Relaxed structures: P-6m2 WN(0001) on Fm-3m Pd(111)

1 cell of WN(0001) on 1 of Pd(111), with [2-1-10] along [10-1]; the film is strained by −3.1% and −3.1% in the plane and +2.4% along its normal. The learned potential PET-MAD placed the film on the substrate, for up to three pairs of terminations. DFT then relaxed up to 6 Å on each side of the interface, with the rest of the substrate held and the rest of the film rigid, and the same atoms of each slab alone.

The strained slab of P-6m2 WN(0001) alone (4 N and 4 W atoms), relaxed in r2SCAN+rVV10:
8
Lattice="2.7557 0 0 -1.3779 2.3866 0 0 0 23.04" pbc="T T F"
W -0.019 1.619 6.518
N 2.731 0.031 7.99
W -0.016 1.617 9.437
N -0.011 0.023 10.913
W 0.001 1.607 12.379
N 0.001 0.018 13.787
W 0.001 1.611 15.309
N 0.001 0.02 16.48
